Relaxed crystal structures

Nd2ZnPtO6 (P21/c), relaxed in r2SCAN:
{"group": "P2_1/c", "cell": {"a": 5.464, "b": 5.773, "c": 9.523, "beta": 124.9}, "sites": [["Nd", "4e", 0.2676, 0.0671, 0.7495], ["Zn", "2a", 0, 0, 0], ["Pt", "2d", 0.5, 0, 0.5], ["O", "4e", 0.152, 0.0296, 0.2518], ["O", "4e", 0.25, 0.6967, 0.0504], ["O", "4e", 0.3617, 0.2048, 0.052]]}
